Relaxed point defects in HfSe2Cl2 (C2/m)

Each is one defect in a periodic cell, named by the atoms that it adds and removes. Nearby atoms may have rearranged, and its site needn't be the most stable one. Unless it was free, the lattice is the bulk crystal's, which may come from another functional.

Se in place of one Hf atom (Cl20Hf9Se21, charge -6), loosely relaxed in r2SCAN+rVV10:
50
Lattice="-9.1088 0 6.0546 -6.9094 -6.0635 -6.4721 6.9094 -6.0635 6.4721" pbc="T T T"
Se -7.049 -6.21 -4.068
Se -9.438 -6.055 -2.375
Se -3.068 -5.983 -2.308
Cl -4.439 -9.444 -1.656
Cl -4.345 -2.627 -1.633
Se -5.187 -6.052 -0.971
Se -11.611 -6.025 -0.919
Hf -3.192 -7.822 -0.19
Hf -9.62 -7.709 -0.241
Hf -9.584 -4.366 -0.248
Hf -3.227 -4.352 -0.201
Hf 0.001 -1.643 0.001
Se -7.615 -6.06 0.494
Se -13.881 -6.18 0.673
Se -1.328 -6.052 0.748
Cl -5.398 -8.636 1.238
Cl -8.51 -9.444 1.25
Cl -5.262 -3.404 1.273
Cl -8.406 -2.689 1.261
Cl -2.106 -2.66 1.34
Cl -2.316 -9.301 1.507
Cl 1.295 -8.617 1.529
Cl 1.104 -3.451 1.508
Se -9.73 -6.042 1.901
Se -3.327 -5.997 1.964
Se -5.78 -5.996 4.09
Se 0.625 -6.042 4.152
Cl -6.788 -9.301 4.546
Cl -10.401 -8.616 4.524
Cl -10.211 -3.451 4.548
Cl -7.001 -2.662 4.713
Cl -0.596 -9.444 4.803
Cl -3.708 -8.635 4.814
Cl -3.844 -3.403 4.782
Cl -0.7 -2.689 4.791
Se -7.779 -6.053 5.306
Se 4.776 -6.181 5.382
Se -1.492 -6.06 5.558
Se -9.106 -11.289 6.054
Hf -5.914 -7.821 6.243
Hf 0.513 -7.709 6.294
Hf -5.88 -4.352 6.257
Hf 0.477 -4.366 6.3
Se -3.918 -6.052 7.023
Se 2.503 -6.025 6.973
Cl -4.666 -9.442 7.71
Cl -4.761 -2.628 7.687
Se 0.331 -6.055 8.428
Se -6.04 -5.984 8.361
Se -2.059 -6.213 10.121

Se in place of one Hf atom (Cl20Hf9Se21, charge -1, atomic moments summing to 0.7 μB), relaxed in r2SCAN+rVV10:
50
Lattice="-9.1088 0 6.0546 -6.9094 -6.0635 -6.4721 6.9094 -6.0635 6.4721" pbc="T T T"
Se -7.028 -6.329 -4.102
Se -9.474 -6.061 -2.482
Se -3.178 -6.07 -2.185
Cl -4.383 -9.513 -1.55
Cl -4.258 -2.577 -1.507
Se -11.489 -5.999 -1.196
Se -5.13 -6.098 -0.905
Hf -9.623 -7.781 -0.339
Hf -9.578 -4.292 -0.336
Se -14.206 -5.963 -0.104
Hf -3.239 -4.382 -0.051
Hf -3.201 -7.865 -0.024
Hf -0.048 -1.858 -0.034
Se -7.704 -6.06 0.516
Se -0.094 -10.67 0.743
Se -1.362 -6.102 0.89
Cl -8.553 -9.484 1.181
Cl -8.432 -2.643 1.214
Cl -5.43 -8.637 1.315
Cl -5.294 -3.431 1.343
Cl -2.103 -2.651 1.396
Cl 1.165 -3.419 1.515
Cl -2.403 -9.425 1.689
Cl 1.391 -8.525 1.687
Se -9.652 -6.058 1.801
Se -3.362 -6.036 2.095
Se -5.908 -6.016 4.004
Se 0.593 -6.068 4.189
Cl -6.896 -9.341 4.556
Cl -10.247 -3.63 4.63
Cl -7.07 -2.683 4.628
Cl -10.351 -8.662 4.74
Cl -3.729 -8.624 4.71
Cl -3.857 -3.404 4.664
Cl -0.655 -2.655 4.743
Cl -0.555 -9.479 4.78
Se -7.802 -6.066 5.369
Se -1.377 -6.063 5.45
Se 5.202 -5.925 5.651
Hf -5.902 -7.839 6.128
Hf -5.879 -4.322 6.128
Hf 0.534 -7.795 6.318
Hf 0.479 -4.297 6.314
Se -3.95 -6.049 6.886
Se 2.378 -6.033 7.196
Cl -4.807 -2.52 7.541
Cl -4.67 -9.504 7.594
Se -5.812 -5.953 8.287
Se 0.409 -6.027 8.461
Se -2.416 -6.606 10.142

Se in place of one Hf atom (Cl20Hf9Se21, charge -3, atomic moments summing to 0.7 μB), relaxed in r2SCAN+rVV10:
50
Lattice="-9.1088 0 6.0546 -6.9094 -6.0635 -6.4721 6.9094 -6.0635 6.4721" pbc="T T T"
Se -7.165 -6.11 -4.209
Se -9.427 -6.081 -2.446
Se -3.184 -5.947 -2.254
Cl -4.431 -9.492 -1.577
Cl -4.328 -2.603 -1.551
Se -11.586 -6.051 -1.06
Se -5.107 -6.076 -0.938
Hf -9.636 -7.784 -0.319
Hf -9.608 -4.334 -0.326
Hf -3.154 -7.861 -0.108
Hf -3.195 -4.321 -0.096
Se 0.001 -11.082 0.003
Se -13.888 -6.107 0.387
Se -7.7 -6.071 0.542
Se -1.305 -6.067 0.746
Cl -8.53 -9.467 1.235
Cl -5.399 -8.617 1.299
Cl -5.264 -3.453 1.341
Cl -8.439 -2.696 1.253
Cl -2.069 -2.687 1.422
Cl 1.312 -8.612 1.537
Cl 1.122 -3.422 1.481
Cl -2.302 -9.329 1.565
Se -9.645 -6.074 1.836
Se -3.263 -6.016 2.022
Se -5.841 -6.015 4.03
Se 0.538 -6.074 4.219
Cl -6.804 -9.329 4.489
Cl -10.419 -8.614 4.516
Cl -10.228 -3.421 4.572
Cl -7.037 -2.687 4.63
Cl -3.842 -3.452 4.713
Cl -0.577 -9.467 4.819
Cl -3.707 -8.617 4.753
Cl -0.668 -2.696 4.8
Se -7.8 -6.067 5.305
Se -1.408 -6.071 5.511
Se 4.784 -6.106 5.669
Hf -5.911 -4.321 6.148
Hf -9.107 -1.655 6.054
Hf -5.952 -7.86 6.161
Hf 0.529 -7.784 6.373
Hf 0.5 -4.334 6.38
Se -3.998 -6.076 6.991
Se 2.478 -6.051 7.115
Cl -4.676 -9.491 7.631
Cl -4.779 -2.603 7.604
Se -5.923 -5.948 8.306
Se 0.318 -6.082 8.5
Se -1.942 -6.109 10.264

Se in place of one Hf atom (Cl20Hf9Se21, charge -5, atomic moments summing to 0.7 μB), loosely relaxed in r2SCAN+rVV10:
50
Lattice="-9.1088 0 6.0546 -6.9094 -6.0635 -6.4721 6.9094 -6.0635 6.4721" pbc="T T T"
Se -7.114 -6.161 -4.103
Se -9.417 -6.078 -2.408
Se -3.118 -5.966 -2.264
Cl -4.429 -9.464 -1.613
Cl -4.347 -2.628 -1.597
Se -5.137 -6.062 -0.959
Se -11.62 -6.045 -0.965
Hf -9.636 -7.741 -0.292
Hf -9.61 -4.363 -0.303
Hf -3.165 -7.839 -0.147
Hf -3.203 -4.327 -0.144
Se 0.004 -11.237 0.006
Se -7.665 -6.068 0.521
Se -13.855 -6.146 0.58
Se -1.312 -6.056 0.761
Cl -8.516 -9.447 1.242
Cl -8.427 -2.709 1.249
Cl -5.395 -8.62 1.27
Cl -5.264 -3.438 1.309
Cl -2.093 -2.671 1.382
Cl -2.307 -9.307 1.54
Cl 1.296 -8.597 1.529
Cl 1.118 -3.435 1.489
Se -9.674 -6.055 1.863
Se -3.293 -6.002 1.996
Se -5.813 -6.001 4.057
Se 0.564 -6.056 4.192
Cl -6.8 -9.309 4.513
Cl -10.402 -8.6 4.525
Cl -10.224 -3.434 4.564
Cl -3.842 -3.436 4.745
Cl -7.015 -2.671 4.668
Cl -0.591 -9.446 4.812
Cl -3.711 -8.621 4.782
Cl -0.68 -2.71 4.803
Se -7.794 -6.056 5.291
Se -1.441 -6.067 5.53
Se 4.753 -6.144 5.476
Hf -9.107 -1.608 6.055
Hf -5.941 -7.839 6.197
Hf -5.904 -4.325 6.195
Hf 0.529 -7.744 6.347
Hf 0.503 -4.362 6.357
Se -3.97 -6.061 7.011
Se 2.51 -6.045 7.021
Cl -4.678 -9.462 7.667
Cl -4.76 -2.629 7.651
Se -5.985 -5.966 8.314
Se 0.309 -6.078 8.462
Se -1.995 -6.161 10.158

Se in place of one Cl atom (Cl19Hf10Se21, charge +1), relaxed in r2SCAN+rVV10:
50
Lattice="-9.1088 0 6.0546 -6.9094 -6.0635 -6.4721 6.9094 -6.0635 6.4721" pbc="T T T"
Se -7 -6.075 -4.411
Se -9.547 -6.071 -2.342
Se -3.171 -6.066 -2.23
Cl -4.368 -9.52 -1.623
Cl -4.326 -2.607 -1.602
Se -11.479 -6.069 -1.039
Se -5.119 -6.055 -0.969
Hf -9.58 -7.829 -0.226
Hf -9.581 -4.299 -0.227
Hf -3.243 -7.873 -0.122
Hf -3.21 -4.286 -0.12
Se -14.149 -6.054 0.404
Se -7.673 -6.07 0.621
Se -1.34 -6.139 0.688
Cl -8.475 -9.522 1.259
Cl -5.296 -8.682 1.309
Cl -5.25 -3.44 1.317
Cl -8.453 -2.624 1.264
Cl -2.148 -9.535 1.371
Cl -2.047 -2.661 1.393
Cl 1.159 -3.423 1.506
Se 1.048 -8.551 1.6
Se -9.614 -6.068 1.903
Se -3.265 -6.073 1.984
Se -5.81 -6.04 4.087
Se 0.534 -6.063 4.181
Cl -10.279 -8.693 4.503
Cl -10.221 -3.488 4.54
Cl -7.044 -9.471 4.588
Cl -7.022 -2.619 4.629
Cl -3.844 -8.743 4.741
Cl -3.827 -3.414 4.732
Cl -0.626 -9.515 4.819
Cl -0.638 -2.629 4.808
Se -7.75 -6.043 5.341
Se -1.41 -6.071 5.465
Se 5.034 -6.083 5.582
Hf -9.105 -1.797 6.026
Hf -9.088 -10.258 6.058
Hf -5.94 -7.927 6.216
Hf -5.874 -4.24 6.152
Hf 0.505 -7.822 6.297
Hf 0.491 -4.316 6.299
Se -3.993 -6.077 6.969
Se 2.408 -6.065 7.127
Cl -4.731 -9.529 7.698
Cl -4.746 -2.606 7.665
Se -5.906 -6.012 8.258
Se 0.471 -6.072 8.421
Se -2.123 -6.085 10.398

Se in place of one Cl atom (Cl19Hf10Se21, charge -1), loosely relaxed in r2SCAN+rVV10:
50
Lattice="-9.1088 0 6.0546 -6.9094 -6.0635 -6.4721 6.9094 -6.0635 6.4721" pbc="T T T"
Se -6.914 -6.097 -4.329
Se -9.57 -6.069 -2.389
Se -3.173 -6.062 -2.219
Cl -4.374 -9.491 -1.596
Cl -4.323 -2.624 -1.562
Se -11.505 -6.064 -1.076
Se -5.099 -6.056 -0.9
Hf -9.613 -7.823 -0.261
Hf -9.604 -4.305 -0.252
Hf -3.205 -7.832 -0.084
Hf -3.187 -4.311 -0.078
Se -14.1 -6.079 0.403
Se -7.704 -6.076 0.559
Se -1.307 -6.098 0.735
Cl -8.477 -9.503 1.241
Cl -5.293 -8.686 1.324
Cl -5.257 -3.428 1.34
Cl -8.445 -2.64 1.252
Cl -2.142 -9.519 1.412
Cl -2.053 -2.641 1.422
Cl 1.145 -3.453 1.471
Se 1.104 -8.637 1.611
Se -9.632 -6.078 1.878
Se -3.24 -6.061 2.05
Se -5.861 -6.051 3.979
Se 0.539 -6.07 4.178
Cl -10.296 -8.716 4.533
Cl -7.04 -9.481 4.59
Cl -10.24 -3.452 4.567
Cl -7.032 -2.623 4.624
Cl -3.834 -8.731 4.714
Cl -3.834 -3.427 4.7
Cl -0.627 -9.504 4.811
Cl -0.646 -2.64 4.794
Se -7.795 -6.067 5.295
Se -1.4 -6.067 5.487
Se 5.026 -6.056 5.668
Hf -9.096 -1.72 6.042
Hf -9.054 -10.296 6.103
Hf -5.904 -4.329 6.114
Hf -5.958 -7.841 6.176
Hf 0.513 -7.823 6.302
Hf 0.498 -4.313 6.301
Se -3.994 -6.071 6.92
Se 2.408 -6.06 7.121
Cl -4.705 -9.507 7.65
Cl -4.759 -2.627 7.613
Se -5.902 -6.021 8.266
Se 0.469 -6.066 8.431
Se -2.173 -6.076 10.379

Cl in place of one Hf atom (Cl21Hf9Se20, charge -1), loosely relaxed in r2SCAN+rVV10:
50
Lattice="-9.1088 0 6.0546 -6.9094 -6.0635 -6.4721 6.9094 -6.0635 6.4721" pbc="T T T"
Se -6.956 -6.194 -4.598
Se -3.972 -5.139 -2.586
Se -9.447 -6.113 -2.354
Cl -4.361 -9.595 -1.511
Cl -4.247 -2.429 -1.388
Se -11.383 -6.111 -1.049
Se -5.055 -6.077 -0.751
Hf -9.515 -7.885 -0.249
Hf -9.458 -4.389 -0.196
Hf -3.23 -4.308 0.011
Hf -3.038 -8.153 0.097
Se -14.25 -6.111 0.132
Se -1.363 -6.151 0.591
Se -7.566 -6.13 0.574
Cl -11.481 -3.57 1.238
Cl -8.445 -9.561 1.287
Cl -5.336 -8.652 1.322
Cl -8.364 -2.706 1.343
Cl 1.393 -8.798 1.547
Cl 1.237 -3.611 1.534
Cl -5.191 -3.405 1.46
Cl -1.962 -2.806 1.526
Cl -2.218 -9.484 1.807
Se -9.457 -6.209 1.925
Se -3.164 -6.107 2.083
Cl -11.789 -6.933 3.46
Se -5.731 -6.157 4.054
Se 0.558 -6.117 4.247
Cl -6.692 -9.478 4.498
Cl -10.276 -3.617 4.552
Cl -6.993 -2.834 4.634
Cl -3.74 -3.518 4.724
Cl -10.299 -8.963 4.783
Cl -3.597 -8.743 4.841
Cl -0.578 -2.696 4.806
Cl -0.448 -9.545 4.895
Se -7.708 -6.223 5.307
Se -1.383 -6.107 5.553
Se 5.161 -6.226 5.82
Hf -9.04 -2.021 6.058
Hf -5.886 -8.017 6.187
Hf -5.797 -4.487 6.153
Hf 0.536 -7.801 6.419
Hf 0.507 -4.348 6.366
Se -3.908 -6.232 7.034
Se 2.417 -6.024 7.287
Cl -4.691 -2.728 7.54
Se -5.831 -6.072 8.338
Se 0.45 -6.073 8.538
Se -2.09 -6.174 10.63

Cl in place of one Hf atom (Cl21Hf9Se20, charge -3), relaxed in r2SCAN+rVV10:
50
Lattice="-9.1088 0 6.0546 -6.9094 -6.0635 -6.4721 6.9094 -6.0635 6.4721" pbc="T T T"
Se -6.604 -6.523 -4.246
Se -9.473 -6.024 -2.426
Se -3.38 -5.937 -2.208
Cl -4.464 -9.523 -1.544
Cl -4.331 -2.645 -1.452
Se -11.454 -5.953 -1.168
Se -5.196 -6.11 -0.768
Hf -9.634 -7.753 -0.279
Hf -9.514 -4.287 -0.283
Hf -3.227 -7.883 -0.055
Hf -0.15 -1.8 -0.085
Se -14.564 -5.664 0.022
Hf -3.236 -4.398 0
Se -7.693 -6.072 0.616
Se -1.346 -6.164 0.821
Cl -8.589 -9.471 1.244
Cl -5.435 -8.665 1.338
Cl -8.358 -2.684 1.273
Cl 1.091 -3.611 1.395
Cl -5.256 -3.416 1.433
Cl -2.331 -9.435 1.506
Cl -2.082 -2.724 1.489
Cl 1.571 -8.454 1.689
Se -9.672 -6.06 1.869
Se -3.286 -6.091 2.126
Se -5.785 -5.951 3.977
Se 0.582 -6.102 4.218
Cl -6.435 -9.272 4.43
Cl -10.578 -8.469 4.382
Cl -10.281 -3.733 4.66
Cl -3.848 -3.34 4.682
Cl -7.062 -2.573 4.662
Cl -0.492 -9.526 4.838
Cl -3.498 -8.548 4.791
Cl -0.677 -2.648 4.826
Se -7.751 -6.131 5.232
Se -1.376 -6.071 5.503
Se 4.894 -6.301 5.626
Cl -8.955 -10.201 5.664
Hf -5.926 -4.297 6.103
Hf -5.815 -7.771 6.168
Hf 0.549 -7.801 6.381
Hf 0.465 -4.329 6.369
Se -3.927 -5.985 6.906
Se 2.376 -6.042 7.23
Cl -4.884 -2.435 7.51
Cl -4.583 -9.47 7.616
Se -5.784 -5.771 8.298
Se 0.352 -6.029 8.53
Se -2.612 -6.752 10.028

Cl in place of one Hf atom (Cl21Hf9Se20, charge -2, atomic moments summing to 0.6 μB), loosely relaxed in r2SCAN+rVV10:
50
Lattice="-9.1088 0 6.0546 -6.9094 -6.0635 -6.4721 6.9094 -6.0635 6.4721" pbc="T T T"
Se -6.637 -6.532 -4.277
Se -9.476 -6.008 -2.404
Se -3.377 -5.945 -2.2
Cl -4.474 -9.504 -1.563
Cl -4.274 -2.591 -1.451
Se -11.451 -5.943 -1.148
Se -5.216 -6.087 -0.782
Hf -9.64 -7.753 -0.275
Hf -9.52 -4.277 -0.259
Hf -3.259 -7.877 -0.042
Se -14.566 -5.673 0.02
Hf -3.246 -4.404 0
Hf -0.075 -1.878 -0.045
Se -7.703 -6.068 0.622
Se -1.368 -6.166 0.832
Cl -8.59 -9.483 1.232
Cl -5.461 -8.646 1.332
Cl -8.356 -2.656 1.293
Cl 1.107 -3.633 1.405
Cl -5.246 -3.391 1.423
Cl -2.365 -9.439 1.515
Cl -2.065 -2.707 1.456
Cl 1.539 -8.472 1.651
Se -9.68 -6.064 1.873
Se -3.315 -6.083 2.124
Se -5.753 -5.969 3.987
Se 0.594 -6.094 4.214
Cl -6.485 -9.299 4.444
Cl -10.582 -8.471 4.403
Cl -10.251 -3.747 4.671
Cl -3.843 -3.339 4.675
Cl -7.042 -2.569 4.674
Cl -3.515 -8.56 4.792
Cl -0.685 -2.626 4.802
Cl -0.479 -9.514 4.858
Se -7.717 -6.12 5.247
Se -1.369 -6.069 5.489
Se 4.931 -6.273 5.571
Cl -9.05 -10.243 5.658
Hf -5.881 -4.308 6.1
Hf -5.81 -7.802 6.162
Hf 0.451 -4.291 6.337
Hf 0.559 -7.788 6.367
Se -3.902 -6 6.898
Se 2.366 -5.991 7.249
Cl -4.878 -2.449 7.52
Cl -4.582 -9.465 7.649
Se -5.774 -5.811 8.275
Se 0.384 -6.014 8.496
Se -2.636 -6.801 10.069

Cl in place of one Se atom (Cl21Hf10Se19, charge +1), relaxed in r2SCAN+rVV10:
50
Lattice="-9.1088 0 6.0546 -6.9094 -6.0635 -6.4721 6.9094 -6.0635 6.4721" pbc="T T T"
Cl -7.118 -6.063 -4.464
Se -9.711 -6.071 -2.274
Se -3.182 -6.072 -2.223
Cl -4.354 -9.496 -1.58
Cl -4.353 -2.645 -1.58
Se -5.099 -6.071 -0.897
Se -11.608 -6.072 -0.801
Hf -9.648 -7.922 -0.221
Hf -9.649 -4.221 -0.221
Hf -3.202 -7.832 -0.072
Hf -3.202 -4.311 -0.072
Se -13.979 -6.072 0.184
Se -7.744 -6.072 0.503
Se -1.304 -6.071 0.742
Cl -8.449 -9.498 1.282
Cl -5.261 -8.694 1.342
Cl -5.26 -3.447 1.343
Cl -8.448 -2.646 1.282
Cl -2.044 -9.523 1.415
Cl -2.04 -2.618 1.412
Cl 1.144 -8.754 1.518
Cl 1.145 -3.386 1.517
Se -9.625 -6.072 1.851
Se -3.229 -6.071 2.062
Se -5.925 -6.072 4.005
Se 0.535 -6.072 4.193
Cl -7.08 -9.471 4.607
Cl -10.245 -8.712 4.554
Cl -10.244 -3.432 4.551
Cl -7.08 -2.671 4.605
Cl -3.895 -8.714 4.71
Cl -3.895 -3.43 4.71
Cl -0.689 -9.485 4.8
Cl -0.69 -2.657 4.799
Se -7.849 -6.071 5.332
Se -1.391 -6.071 5.515
Se 5.026 -6.073 5.64
Hf -9.094 -10.376 6.031
Hf -9.093 -1.77 6.026
Hf -5.941 -7.822 6.142
Hf -5.94 -4.322 6.141
Hf 0.516 -7.832 6.313
Hf 0.517 -4.311 6.313
Se -4.036 -6.072 6.942
Se 2.42 -6.072 7.144
Cl -4.743 -9.434 7.693
Cl -4.742 -2.71 7.692
Se -5.963 -6.071 8.267
Se 0.493 -6.071 8.454
Se -2.176 -6.071 10.363

Cl in place of one Se atom (Cl21Hf10Se19, charge -1), loosely relaxed in r2SCAN+rVV10:
50
Lattice="-9.1088 0 6.0546 -6.9094 -6.0635 -6.4721 6.9094 -6.0635 6.4721" pbc="T T T"
Cl -7.333 -6.069 -4.398
Se -9.54 -6.071 -2.377
Se -3.102 -6.07 -2.189
Cl -4.327 -9.511 -1.565
Cl -4.328 -2.631 -1.565
Se -11.717 -6.071 -1.122
Se -5.07 -6.072 -0.92
Hf -9.698 -7.774 -0.336
Hf -9.698 -4.368 -0.336
Hf -3.175 -7.837 -0.066
Hf -3.177 -4.305 -0.066
Hf 0.088 -10.458 0.107
Hf 0.091 -1.686 0.105
Se -13.918 -6.073 0.329
Se -7.758 -6.071 0.557
Se -1.294 -6.071 0.785
Cl -8.5 -9.477 1.193
Cl -8.501 -2.666 1.193
Cl -5.279 -8.693 1.327
Cl -5.28 -3.449 1.328
Cl -2.06 -9.492 1.46
Cl -2.059 -2.651 1.46
Cl 1.143 -8.695 1.552
Cl 1.144 -3.449 1.552
Se -9.733 -6.071 1.812
Se -3.25 -6.071 2.061
Se -5.927 -6.072 4.014
Se 0.552 -6.071 4.177
Cl -10.212 -8.746 4.628
Cl -10.212 -3.395 4.628
Cl -7.063 -9.475 4.658
Cl -3.871 -8.662 4.699
Cl -3.872 -3.48 4.699
Cl -7.065 -2.668 4.656
Cl -0.641 -9.497 4.773
Cl -0.64 -2.645 4.771
Se -7.833 -6.071 5.361
Se -1.409 -6.071 5.445
Se 5.048 -6.073 5.678
Hf -5.914 -7.827 6.151
Hf -5.914 -4.317 6.151
Hf 0.472 -7.839 6.298
Hf 0.473 -4.303 6.298
Se -4.003 -6.072 6.951
Se 2.366 -6.072 7.159
Cl -4.783 -9.492 7.63
Cl -4.783 -2.651 7.629
Se -5.919 -6.072 8.286
Se 0.392 -6.071 8.413
Se -2.117 -6.07 10.446

Cl in place of one Se atom (Cl21Hf10Se19, charge -3), relaxed in r2SCAN+rVV10:
50
Lattice="-9.1088 0 6.0546 -6.9094 -6.0635 -6.4721 6.9094 -6.0635 6.4721" pbc="T T T"
Se -7.183 -6.065 -4.141
Se -9.476 -6.065 -2.647
Se -3.01 -6.065 -2.117
Cl -4.28 -9.467 -1.543
Cl -4.28 -2.664 -1.544
Se -11.49 -6.065 -1.19
Se -5.043 -6.065 -0.948
Hf -9.619 -7.782 -0.445
Hf -9.619 -4.348 -0.446
Hf -3.171 -7.78 0.044
Hf -3.172 -4.351 0.044
Hf 0.023 -10.449 0.209
Cl -14.037 -6.065 0.173
Hf 0.024 -1.681 0.209
Se -7.688 -6.065 0.389
Se -1.236 -6.065 0.864
Cl -8.491 -9.461 1.118
Cl -8.491 -2.668 1.117
Cl -5.325 -8.722 1.295
Cl -5.325 -3.408 1.296
Cl -2.095 -9.486 1.534
Cl -2.095 -2.643 1.533
Cl 1.187 -8.772 1.62
Cl 1.186 -3.358 1.62
Se -9.605 -6.065 1.733
Se -3.437 -6.065 2.143
Se -5.823 -6.065 4.017
Se 0.726 -6.065 4.082
Cl -3.855 -8.698 4.629
Cl -3.855 -3.433 4.631
Cl -7.068 -9.51 4.733
Cl -0.604 -9.489 4.692
Cl -10.208 -8.746 4.734
Cl -10.209 -3.383 4.735
Cl -7.069 -2.621 4.733
Cl -0.603 -2.641 4.691
Se -1.475 -6.065 5.404
Se -7.904 -6.065 5.478
Se 4.979 -6.065 5.775
Hf 0.468 -7.775 6.185
Hf -5.897 -7.744 6.158
Hf -5.897 -4.387 6.159
Hf 0.467 -4.355 6.186
Se -3.899 -6.065 6.852
Se 2.357 -6.065 7.134
Cl -4.739 -9.534 7.552
Cl -4.74 -2.596 7.551
Se -6.022 -6.066 8.295
Se 0.349 -6.065 8.351
Se -2.178 -6.064 10.538
